Relaxed point defects in MgMoO4 (P2/c)

Each is one defect in a periodic cell, named by the atoms that it adds and removes. Nearby atoms may have rearranged, and its site needn't be the most stable one. Unless it was free, the lattice is the bulk crystal's, which may come from another functional.

Ga in place of one Mg atom (GaMg39Mo40O160, charge +1), loosely relaxed in r2SCAN:
240
Lattice="-14.0689 0 -4.8957 -4.6937 0 14.6495 -9.3813 11.4004 4.8769" pbc="T T T"
Ga -14.069 1.013 -3.677
O -15.333 2.192 -2.798
O -12.974 0.73 -2.039
O -8.24 0.694 -1.965
Mo -16.422 1.772 -1.223
Mo -11.73 1.781 -1.226
Mg -14.076 4.712 -1.219
O -15.212 0.697 -0.502
O -10.547 0.688 -0.495
O -5.828 0.694 -0.488
O -15.215 6.395 -0.486
O -10.722 3.445 -0.316
O -15.399 3.455 -0.311
O -20.105 9.185 -0.306
O -12.75 2.23 0.274
O -8.051 2.237 0.287
O -17.434 7.939 0.276
O -17.61 4.992 0.461
O -12.925 5.003 0.474
O -22.332 10.757 0.48
Mg -14.071 0.996 1.215
Mg -9.38 1.003 1.214
Mg -4.699 1.005 1.213
Mo -16.403 3.93 1.215
Mo -11.726 3.927 1.22
Mo -7.032 3.929 1.217
Mg -18.761 6.707 1.206
Mg -14.068 6.713 1.211
Mo -21.114 9.639 1.208
Mo -16.415 9.632 1.208
O -15.209 5.011 1.954
O -10.524 5.006 1.953
O -5.826 5.004 1.959
O -19.914 10.712 1.951
O -15.402 2.235 2.133
O -10.716 2.239 2.133
O -6.013 2.241 2.146
O -15.4 7.94 2.137
O -10.709 7.939 2.143
O -20.098 7.955 2.125
O -3.31 3.436 2.727
O -17.427 3.463 2.719
O -12.744 3.466 2.723
O -8.047 3.463 2.73
O -22.128 9.175 2.713
O -17.431 9.162 2.72
O -12.738 9.166 2.73
O -12.926 0.694 2.911
O -8.235 0.696 2.914
O -3.534 0.697 2.91
O -17.615 6.394 2.904
O -12.925 6.396 2.913
O -8.239 6.395 2.915
Mg -18.761 4.7 3.642
Mo -21.105 7.477 3.647
Mg -23.458 10.395 3.647
Mg -18.754 10.391 3.648
Mo -16.416 1.766 3.65
Mo -11.725 1.769 3.655
Mo -7.033 1.772 3.658
Mg -14.071 4.7 3.659
Mg -9.379 4.696 3.659
Mg -4.68 4.687 3.651
Mo -16.416 7.473 3.65
Mo -11.727 7.477 3.654
Mo -7.041 7.476 3.655
Mg -14.078 10.391 3.652
O -15.214 0.693 4.394
O -10.524 0.694 4.396
O -5.83 0.693 4.398
O -19.906 6.396 4.388
O -15.216 6.394 4.397
O -10.526 6.401 4.398
O -5.838 6.405 4.402
O -15.405 3.464 4.582
O -10.715 3.466 4.581
O -6.014 3.464 4.588
O -20.093 9.167 4.57
O -15.401 9.162 4.581
O -10.704 9.175 4.587
O -17.429 2.235 5.168
O -12.743 2.238 5.165
O -8.047 2.239 5.172
O -3.36 2.214 5.167
O -22.122 7.939 5.157
O -17.431 7.94 5.163
O -12.734 7.955 5.176
O -8.056 7.957 5.173
O -17.622 5.011 5.347
O -22.305 10.717 5.33
O -17.619 10.709 5.349
O -12.917 10.712 5.349
O -12.929 5.012 5.355
O -8.235 5.011 5.357
Mg -14.059 0.991 6.088
Mg -9.381 1.005 6.098
Mg -4.704 0.991 6.108
Mo -16.429 3.931 6.086
Mo -11.729 3.932 6.098
Mo -7.034 3.932 6.098
Mg -18.763 6.713 6.09
Mg -14.071 6.707 6.094
Mg -9.381 6.71 6.098
Mo -21.11 9.634 6.084
Mo -16.417 9.632 6.093
Mo -11.717 9.639 6.093
O -19.907 5.004 6.826
O -15.222 4.993 6.84
O -10.528 5.011 6.839
O -5.834 5.012 6.841
O -24.596 10.71 6.826
O -19.908 10.709 6.829
O -15.212 10.708 6.834
O -10.499 10.759 6.818
O -15.402 2.215 7.029
O -10.715 2.239 7.024
O -6.02 2.238 7.031
O -20.096 7.942 7.013
O -15.397 7.939 7.024
O -10.706 7.958 7.023
O -17.433 3.455 7.611
O -12.749 3.464 7.609
O -8.048 3.465 7.616
O -22.124 9.164 7.595
O -17.429 9.162 7.606
O -12.726 9.186 7.607
O -17.619 0.697 7.802
O -12.933 0.693 7.798
O -8.239 0.693 7.8
O -3.548 0.693 7.802
O -22.306 6.388 7.787
O -17.616 6.395 7.787
O -12.924 6.405 7.794
O -8.237 6.401 7.798
Mo -16.409 1.771 8.523
Mo -11.73 1.772 8.538
Mo -7.038 1.769 8.541
Mg -18.755 4.712 8.519
Mg -14.082 4.687 8.545
Mg -9.384 4.696 8.537
Mo -21.107 7.47 8.53
Mo -16.414 7.47 8.536
Mo -11.722 7.476 8.541
Mg -23.452 10.394 8.527
Mg -18.761 10.395 8.532
Mg -14.08 10.393 8.539
O -15.228 0.697 9.286
O -10.528 0.696 9.282
O -5.837 0.694 9.286
O -19.905 6.393 9.274
O -15.219 6.383 9.28
O -10.523 6.396 9.281
O -20.082 3.476 9.442
O -15.452 3.436 9.47
O -10.715 3.464 9.466
O -6.018 3.467 9.473
O -24.782 9.163 9.456
O -20.093 9.162 9.456
O -15.402 9.158 9.465
O -10.712 9.167 9.467
O -22.122 7.934 10.042
O -17.431 7.936 10.048
O -12.741 7.94 10.049
O -17.497 2.192 10.097
O -12.75 2.241 10.05
O -8.047 2.238 10.063
O -22.297 4.998 10.231
O -17.629 5.001 10.235
O -12.937 5.004 10.238
O -8.239 5.005 10.243
O -22.307 10.703 10.226
O -17.618 10.706 10.233
O -12.929 10.708 10.233
Mg -14.064 1.005 10.983
Mg -9.383 1.002 10.981
Mg -4.691 0.997 10.98
Mo -21.082 3.93 10.952
Mo -16.442 3.93 10.998
Mo -11.731 3.929 10.98
Mo -7.037 3.927 10.976
Mg -23.453 6.707 10.973
Mg -18.762 6.714 10.975
Mg -14.072 6.707 10.977
Mg -9.384 6.708 10.985
Mo -21.106 9.627 10.972
Mo -16.419 9.627 10.978
Mo -11.73 9.632 10.981
O -19.896 5.002 11.715
O -15.228 4.999 11.719
O -10.527 5.005 11.722
O -24.596 10.708 11.717
O -19.908 10.707 11.716
O -15.219 10.703 11.724
O -15.413 2.236 11.913
O -10.712 2.238 11.908
O -6.013 2.231 11.922
O -24.784 7.94 11.901
O -20.094 7.936 11.902
O -15.403 7.935 11.908
O -10.716 7.939 11.908
O -8.04 3.444 12.513
O -17.443 3.476 12.508
O -12.745 3.46 12.494
O -22.123 9.158 12.485
O -17.432 9.161 12.494
O -12.743 9.163 12.494
O -8.215 0.688 12.69
O -22.305 6.383 12.67
O -17.619 6.393 12.676
O -12.931 6.392 12.679
Mo -11.728 1.771 13.423
Mo -7.034 1.781 13.421
Mg -14.072 4.694 13.424
Mg -9.385 4.695 13.422
Mo -21.111 7.47 13.414
Mo -16.418 7.47 13.42
Mo -11.728 7.467 13.423
Mg -23.446 10.393 13.411
Mg -18.765 10.395 13.418
Mg -14.074 10.394 13.423
O -5.788 0.731 14.234
O -15.219 6.388 14.164
O -10.525 6.392 14.167
O -20.096 9.162 14.344
O -10.711 3.46 14.351
O -15.401 9.164 14.355
O -8.043 2.235 14.932
O -17.429 7.941 14.937
O -12.741 7.939 14.937
O -12.929 5.005 15.124
O -22.314 10.708 15.115
O -17.618 10.709 15.121
O -12.93 10.71 15.124
Mg -14.072 6.708 15.861
Mo -16.415 9.634 15.865
Mo -11.727 9.631 15.865
O -19.907 10.709 16.601
O -15.221 10.717 16.619
O -12.744 9.166 17.379
Mg -14.068 10.395 18.302

Ga in place of one Mg atom (GaMg15Mo16O64, charge +1), loosely relaxed in HSE06:
96
Lattice="9.3801 -5.7002 0.0075 -9.3801 -5.7002 -0.0075 0.0024 -5.7002 -9.7688" pbc="T T T"
O -3.343 -14.859 -9.504
O -3.354 -9.141 -9.488
O 1.34 -9.14 -9.486
O 1.272 -14.908 -9.428
O -3.521 -12.113 -9.275
O 1.147 -12.104 -9.28
O 5.847 -12.113 -9.28
O 1.135 -6.354 -9.254
Mo -2.309 -13.171 -8.573
Mg 4.684 -10.375 -8.552
Mo -2.334 -7.463 -8.554
Ga 0.002 -16.046 -8.549
Mo 2.314 -13.172 -8.524
Mg -4.678 -10.374 -8.546
Mg 0.003 -10.359 -8.549
Mo 2.338 -7.463 -8.544
O -5.841 -12.113 -7.82
O -1.14 -12.104 -7.82
O 3.526 -12.113 -7.825
O -1.129 -6.353 -7.846
O -1.268 -14.907 -7.671
O -6.032 -9.159 -7.601
O -1.334 -9.14 -7.612
O 3.359 -9.143 -7.61
O 1.332 -13.62 -7.025
O 6.089 -7.975 -7.047
O -3.335 -7.923 -7.049
O 1.34 -7.928 -7.047
O 1.102 -4.947 -6.913
O -3.528 -10.696 -6.841
O 1.164 -10.676 -6.837
O 5.859 -10.697 -6.845
Mg -0.006 -12.404 -6.095
Mo -7.035 -9.618 -6.11
Mo -2.34 -9.625 -6.111
Mo 2.361 -9.621 -6.106
Mo 7.021 -9.627 -6.09
Mg -4.7 -6.739 -6.113
Mg -0.005 -6.713 -6.117
Mg 4.716 -6.749 -6.112
O -5.872 -10.708 -5.393
O -1.149 -10.688 -5.378
O 3.545 -10.701 -5.382
O -1.157 -4.99 -5.39
O -6.042 -7.969 -5.189
O -1.332 -7.939 -5.167
O 3.357 -7.942 -5.165
O 8.045 -7.945 -5.156
O -8.047 -9.168 -4.615
O -3.349 -9.169 -4.608
O 1.352 -9.158 -4.597
O 6.027 -9.19 -4.609
O 1.163 -12.107 -4.39
O -3.538 -6.426 -4.396
O 1.156 -6.393 -4.411
O 5.851 -6.427 -4.393
Mg -4.689 -10.398 -3.669
Mg 0.01 -10.375 -3.666
Mg 4.691 -10.413 -3.661
Mo -7.04 -7.486 -3.666
Mo -2.337 -7.484 -3.671
Mo 2.327 -7.473 -3.674
Mg -0.007 -4.676 -3.663
Mo 7.056 -7.473 -3.648
O -1.154 -12.093 -2.919
O -5.839 -6.426 -2.942
O -1.159 -6.407 -2.941
O 3.532 -6.427 -2.931
O -6.028 -9.169 -2.73
O -1.331 -9.167 -2.723
O 3.355 -9.19 -2.712
O -1.349 -3.457 -2.732
O 1.337 -7.946 -2.165
O 6.026 -7.941 -2.157
O 1.334 -2.238 -2.162
O -3.336 -7.968 -2.148
O 1.151 -4.988 -1.95
O 1.159 -10.69 -1.939
O -3.543 -5 -1.946
O 5.873 -5.007 -1.936
Mo -2.343 -9.617 -1.228
Mo 2.363 -9.628 -1.231
Mg -4.678 -6.738 -1.224
Mg 0.009 -6.704 -1.234
Mg 4.665 -6.748 -1.21
Mo -2.357 -3.921 -1.224
Mo 2.344 -3.925 -1.22
Mg 0.007 -1.012 -1.212
O -5.856 -4.997 -0.483
O -1.161 -4.976 -0.491
O 3.531 -4.996 -0.488
O -1.099 -10.646 -0.416
O 3.293 -7.976 -0.275
O -1.33 -7.919 -0.305
O -1.337 -2.227 -0.282
O 3.337 -2.224 -0.28

Ga in place of one Mg atom (GaMg15Mo16O64, atomic moments summing to 0.9 μB), loosely relaxed in HSE06:
96
Lattice="9.3801 -5.7002 0.0075 -9.3801 -5.7002 -0.0075 0.0024 -5.7002 -9.7688" pbc="T T T"
O -3.351 -14.858 -9.501
O 1.258 -14.897 -9.481
O -3.358 -9.156 -9.498
O 1.346 -9.16 -9.468
O 1.17 -12.156 -9.263
O -3.53 -12.117 -9.285
O 5.848 -12.118 -9.289
O 1.141 -6.379 -9.271
Mo -2.324 -13.17 -8.567
Mg -4.713 -10.362 -8.56
Mg 0.023 -10.395 -8.552
Mo -2.333 -7.468 -8.558
Ga 0.064 -15.99 -8.475
Mo 2.385 -13.217 -8.504
Mg 4.684 -10.389 -8.547
Mo 2.331 -7.471 -8.544
O -5.841 -12.118 -7.842
O -1.146 -12.106 -7.818
O 3.562 -12.096 -7.821
O -1.154 -6.37 -7.843
O -1.296 -14.885 -7.66
O -6.056 -9.144 -7.74
O 3.367 -9.153 -7.602
O -1.321 -9.145 -7.627
O 1.351 -13.617 -7.012
O 6.065 -7.955 -7.04
O -3.335 -7.932 -7.047
O 1.343 -7.937 -7.046
O -3.506 -10.685 -6.866
O 1.033 -4.967 -6.899
O 1.167 -10.682 -6.835
O 5.85 -10.695 -6.841
Mg 0.001 -12.417 -6.1
Mo -6.998 -9.569 -6.052
Mo -2.329 -9.618 -6.126
Mo 2.365 -9.627 -6.107
Mo 6.998 -9.616 -6.083
Mg -4.703 -6.755 -6.105
Mg 4.689 -6.709 -6.111
Mg 0.038 -6.639 -6.138
O -5.794 -10.709 -5.448
O -1.142 -10.683 -5.383
O 3.542 -10.71 -5.374
O -1.194 -4.972 -5.364
O -6.044 -7.976 -5.156
O -1.31 -7.917 -5.174
O 3.358 -7.942 -5.177
O 8.032 -7.933 -5.152
O -3.332 -9.165 -4.616
O 1.35 -9.151 -4.606
O 6.004 -9.178 -4.602
O -8.092 -9.127 -4.543
O 1.136 -12.081 -4.386
O -3.531 -6.43 -4.392
O 1.171 -6.378 -4.407
O 5.854 -6.418 -4.391
Mg -4.696 -10.382 -3.694
Mg 0.013 -10.368 -3.674
Mg 4.679 -10.433 -3.656
Mo -7.103 -7.493 -3.652
Mo -2.317 -7.484 -3.675
Mo 2.334 -7.471 -3.684
Mg -0.001 -4.663 -3.656
Mo 7.048 -7.469 -3.642
O -1.162 -12.091 -2.908
O -5.856 -6.454 -2.943
O -1.147 -6.411 -2.928
O 3.54 -6.421 -2.941
O -6.031 -9.179 -2.707
O -1.321 -9.168 -2.721
O 3.352 -9.192 -2.735
O -1.356 -3.458 -2.733
O -3.327 -7.969 -2.155
O 1.335 -7.943 -2.188
O 6.019 -7.944 -2.155
O 1.319 -2.231 -2.128
O 1.149 -10.687 -1.955
O -3.542 -5.008 -1.952
O 1.154 -4.991 -1.934
O 5.885 -5.003 -1.937
Mo -2.333 -9.616 -1.217
Mo 2.357 -9.623 -1.243
Mg -4.692 -6.76 -1.238
Mg 0.036 -6.716 -1.208
Mg 4.666 -6.747 -1.219
Mo -2.359 -3.929 -1.223
Mo 2.358 -3.936 -1.203
Mg -0.004 -0.988 -1.196
O -5.865 -5.008 -0.513
O -1.16 -4.98 -0.489
O 3.542 -5.013 -0.481
O -1.097 -10.629 -0.387
O 3.301 -7.971 -0.324
O -1.338 -7.913 -0.299
O -1.339 -2.23 -0.29
O 3.342 -2.247 -0.281

Ga in place of one Mg atom (GaMg15Mo16O64, charge -1), loosely relaxed in HSE06:
96
Lattice="9.3801 -5.7002 0.0075 -9.3801 -5.7002 -0.0075 0.0024 -5.7002 -9.7688" pbc="T T T"
O -3.341 -14.856 -9.464
O -3.353 -9.152 -9.482
O 1.331 -9.154 -9.473
O 1.277 -14.906 -9.447
O -3.529 -12.115 -9.288
O 1.145 -12.122 -9.269
O 1.121 -6.372 -9.254
O 5.832 -12.096 -9.247
Mo -2.337 -13.188 -8.559
Mo -2.335 -7.481 -8.557
Ga -0.005 -16.108 -8.541
Mo 2.336 -13.187 -8.52
Mg -4.699 -10.39 -8.549
Mg -0.002 -10.392 -8.542
Mg 4.698 -10.389 -8.532
Mo 2.335 -7.482 -8.524
O -5.834 -12.096 -7.836
O -1.145 -12.12 -7.815
O 3.528 -12.112 -7.794
O -1.12 -6.368 -7.826
O -1.278 -14.904 -7.633
O -6.04 -9.155 -7.624
O -1.332 -9.155 -7.606
O 3.351 -9.151 -7.599
O 1.326 -13.635 -7.025
O 1.323 -7.955 -7.02
O 6.066 -7.955 -7.029
O -3.34 -7.94 -7.023
O 1.114 -4.996 -6.855
O -3.539 -10.698 -6.843
O 1.151 -10.695 -6.834
O 5.844 -10.688 -6.817
Mg -0.015 -12.406 -6.094
Mo -7.039 -9.607 -6.101
Mo -2.353 -9.614 -6.114
Mo 2.338 -9.623 -6.098
Mo 7.035 -9.621 -6.073
Mg -4.684 -6.723 -6.102
Mg 0 -6.703 -6.11
Mg 4.692 -6.704 -6.111
O -5.84 -10.709 -5.39
O -1.155 -10.686 -5.373
O 3.534 -10.693 -5.37
O -1.149 -4.988 -5.358
O -6.026 -7.959 -5.157
O -1.332 -7.933 -5.16
O 3.355 -7.941 -5.163
O 8.032 -7.944 -5.15
O -8.06 -9.153 -4.593
O -3.348 -9.162 -4.597
O 1.34 -9.168 -4.59
O 6.018 -9.172 -4.574
O 1.147 -12.107 -4.391
O -3.536 -6.414 -4.387
O 1.16 -6.409 -4.389
O 5.837 -6.417 -4.386
Mg -4.689 -10.389 -3.659
Mg -0.012 -10.392 -3.662
Mg 4.687 -10.412 -3.653
Mo -7.049 -7.486 -3.66
Mo -2.337 -7.486 -3.66
Mo 2.353 -7.481 -3.662
Mo 7.026 -7.481 -3.641
Mg 0.006 -4.692 -3.649
O -1.163 -12.108 -2.922
O -5.848 -6.417 -2.934
O -1.149 -6.407 -2.921
O 3.54 -6.417 -2.917
O -6.036 -9.165 -2.722
O -1.323 -9.153 -2.726
O 3.355 -9.175 -2.733
O -1.346 -3.467 -2.721
O -3.359 -7.96 -2.163
O 1.346 -7.944 -2.152
O 1.327 -2.234 -2.152
O 6.021 -7.943 -2.139
O 1.144 -10.689 -1.95
O -3.54 -4.994 -1.943
O 1.151 -4.985 -1.937
O 5.836 -5.011 -1.919
Mo -2.345 -9.604 -1.22
Mo 2.341 -9.622 -1.23
Mg -4.699 -6.723 -1.218
Mg 0.009 -6.708 -1.219
Mg 4.687 -6.703 -1.191
Mo -2.346 -3.924 -1.212
Mo 2.348 -3.912 -1.199
Mg -0.005 -1.005 -1.202
O -1.118 -10.698 -0.455
O -5.847 -4.987 -0.494
O -1.156 -4.996 -0.479
O 3.533 -4.996 -0.468
O 3.311 -7.956 -0.274
O -1.328 -7.938 -0.285
O -1.324 -2.257 -0.29
O 3.336 -2.239 -0.291

Bi in place of one Mg atom (BiMg15Mo16O64, charge +3), loosely relaxed in r2SCAN:
96
Lattice="9.3801 -5.7002 0.0075 -9.3801 -5.7002 -0.0075 0.0024 -5.7002 -9.7688" pbc="T T T"
O -3.354 -14.864 -9.487
O 1.3 -14.809 -9.489
O 1.338 -9.151 -9.496
O -3.36 -9.138 -9.46
O -3.546 -12.079 -9.306
O 1.152 -12.059 -9.288
O 5.834 -12.095 -9.278
O 1.143 -6.391 -9.33
Bi 0.005 -16.108 -8.55
Mo -2.329 -13.122 -8.571
Mg -4.675 -10.392 -8.555
Mo -2.399 -7.529 -8.571
Mo 2.334 -13.124 -8.528
Mg 0.002 -10.356 -8.549
Mg 4.681 -10.392 -8.544
Mo 2.404 -7.529 -8.528
O -5.828 -12.097 -7.822
O -1.145 -12.059 -7.811
O 3.552 -12.08 -7.793
O -1.135 -6.391 -7.77
O -1.297 -14.811 -7.612
O -6.022 -9.164 -7.62
O -1.334 -9.15 -7.602
O 3.365 -9.14 -7.638
O 1.306 -13.647 -7.059
O 1.332 -7.95 -7.054
O 6.075 -7.96 -7.032
O -3.371 -7.943 -7.039
O -3.541 -10.725 -6.859
O 1.157 -10.706 -6.846
O 5.833 -10.685 -6.845
O 1.154 -5.036 -6.807
Mg -0.02 -12.411 -6.097
Mo -2.344 -9.661 -6.1
Mo -6.941 -9.563 -6.062
Mo 2.339 -9.631 -6.092
Mg 0.011 -6.756 -6.08
Mg -4.69 -6.71 -6.106
Mg 4.721 -6.713 -6.108
Mo 6.942 -9.609 -5.994
O -5.821 -10.722 -5.37
O -1.138 -10.721 -5.355
O 3.55 -10.709 -5.374
O -1.18 -4.987 -5.376
O -6.019 -7.967 -5.212
O -1.323 -7.948 -5.175
O 3.35 -7.916 -5.204
O 8.017 -7.948 -5.146
O -3.353 -9.176 -4.593
O 1.336 -9.151 -4.591
O -8.045 -9.146 -4.604
O 5.96 -9.186 -4.539
O 1.154 -12.095 -4.402
O -3.543 -6.415 -4.408
O 1.14 -6.352 -4.418
O 5.836 -6.4 -4.396
Mg 4.692 -10.496 -3.661
Mg -4.689 -10.41 -3.669
Mg 0 -10.377 -3.655
Mo -2.316 -7.481 -3.689
Mo 2.338 -7.436 -3.704
Mg 0.002 -4.678 -3.675
Mo -7.061 -7.482 -3.649
Mo 7.045 -7.435 -3.618
O -1.136 -12.051 -2.912
O -5.833 -6.415 -2.93
O -1.15 -6.394 -2.929
O 3.547 -6.402 -2.926
O 3.422 -9.187 -2.782
O -6.024 -9.176 -2.744
O -1.332 -9.145 -2.733
O -1.333 -3.451 -2.738
O 1.365 -7.948 -2.176
O 1.326 -2.248 -2.155
O -3.357 -7.965 -2.124
O 6.033 -7.915 -2.119
O 1.182 -10.687 -1.952
O -3.548 -5.008 -1.954
O 1.141 -5.02 -1.974
O 5.822 -5.021 -1.96
Mo -2.438 -9.564 -1.277
Mo 2.439 -9.61 -1.327
Mg -0.009 -1.056 -1.251
Mg -4.688 -6.709 -1.23
Mg 0.024 -6.71 -1.232
Mg 4.662 -6.714 -1.213
Mo 2.346 -3.96 -1.228
Mo -2.335 -3.93 -1.236
O -1.152 -10.735 -0.521
O -5.832 -4.986 -0.483
O -1.154 -5.007 -0.483
O 3.543 -5.027 -0.47
O 3.309 -7.959 -0.289
O -1.304 -7.947 -0.27
O -1.329 -2.25 -0.277
O 3.375 -2.244 -0.291

Bi in place of one Mg atom (BiMg15Mo16O64, atomic moments summing to 0.9 μB), loosely relaxed in r2SCAN:
96
Lattice="9.3801 -5.7002 0.0075 -9.3801 -5.7002 -0.0075 0.0024 -5.7002 -9.7688" pbc="T T T"
O 1.429 -14.72 -9.619
O -3.344 -9.174 -9.467
O 1.34 -9.196 -9.489
O -3.352 -14.857 -9.443
O 1.178 -6.493 -9.369
O -3.566 -12.074 -9.321
O 1.183 -12.074 -9.293
O 5.855 -12.08 -9.27
Bi 0.005 -15.981 -8.554
Mo 2.412 -13.152 -8.578
Mg -4.687 -10.397 -8.565
Mg 0.007 -10.417 -8.552
Mo -2.381 -7.528 -8.558
Mo -2.399 -13.153 -8.526
Mg 4.701 -10.397 -8.54
Mo 2.394 -7.529 -8.549
O -5.841 -12.081 -7.837
O -1.168 -12.075 -7.813
O 3.581 -12.076 -7.784
O -6.012 -9.157 -7.668
O -1.16 -6.495 -7.741
O -1.327 -9.196 -7.614
O 3.358 -9.176 -7.637
O -1.41 -14.718 -7.481
O 1.308 -13.691 -7.109
O -3.388 -7.971 -7.043
O 1.335 -7.971 -7.049
O 5.95 -7.895 -7.009
O -3.541 -10.717 -6.863
O 1.146 -10.734 -6.845
O 5.814 -10.678 -6.823
O 1.223 -5.093 -6.692
Mg -0.005 -12.441 -6.119
Mo -6.962 -9.566 -6.071
Mo -2.339 -9.649 -6.109
Mo 2.331 -9.638 -6.108
Mg -4.675 -6.702 -6.106
Mg 0.032 -6.749 -6.08
Mg 4.669 -6.645 -6.097
Mo 6.954 -9.596 -5.993
O -5.758 -10.683 -5.366
O -1.14 -10.721 -5.358
O 3.545 -10.698 -5.361
O -1.179 -4.985 -5.356
O -6.011 -7.923 -5.185
O -1.312 -7.943 -5.191
O 3.351 -7.912 -5.222
O 8.016 -7.931 -5.133
O -3.345 -9.151 -4.6
O -8.059 -9.121 -4.586
O 1.332 -9.149 -4.606
O 5.958 -9.136 -4.513
O 1.137 -12.089 -4.41
O -3.534 -6.39 -4.417
O 1.143 -6.367 -4.399
O 5.832 -6.368 -4.392
Mg 4.697 -10.465 -3.664
Mg -4.684 -10.358 -3.672
Mg 0.001 -10.38 -3.662
Mo -7.052 -7.473 -3.661
Mo -2.315 -7.474 -3.683
Mo 2.372 -7.431 -3.705
Mg 0.012 -4.682 -3.673
Mo 7.02 -7.43 -3.624
O -1.129 -12.068 -2.939
O -5.833 -6.39 -2.927
O -1.124 -6.388 -2.926
O 3.561 -6.369 -2.939
O -1.31 -9.12 -2.758
O 3.436 -9.137 -2.816
O -6.025 -9.152 -2.743
O -1.319 -3.449 -2.73
O -3.356 -7.922 -2.157
O 1.378 -7.93 -2.195
O 6.042 -7.91 -2.107
O 1.326 -2.242 -2.145
O 1.191 -10.683 -1.978
O -3.532 -4.996 -1.973
O 1.152 -5.02 -1.977
O 5.767 -4.98 -1.97
Mo -2.406 -9.566 -1.273
Mo 2.44 -9.595 -1.336
Mg -0.021 -1.049 -1.257
Mg -4.693 -6.701 -1.237
Mg 0.016 -6.741 -1.217
Mg 4.721 -6.644 -1.233
Mo -2.317 -3.937 -1.227
Mo 2.351 -3.949 -1.225
O -1.214 -10.796 -0.648
O -5.801 -4.98 -0.513
O -1.135 -5.035 -0.49
O 3.551 -5.017 -0.472
O 3.443 -7.895 -0.319
O -1.322 -2.271 -0.288
O 3.402 -2.272 -0.293
O -1.295 -7.993 -0.227
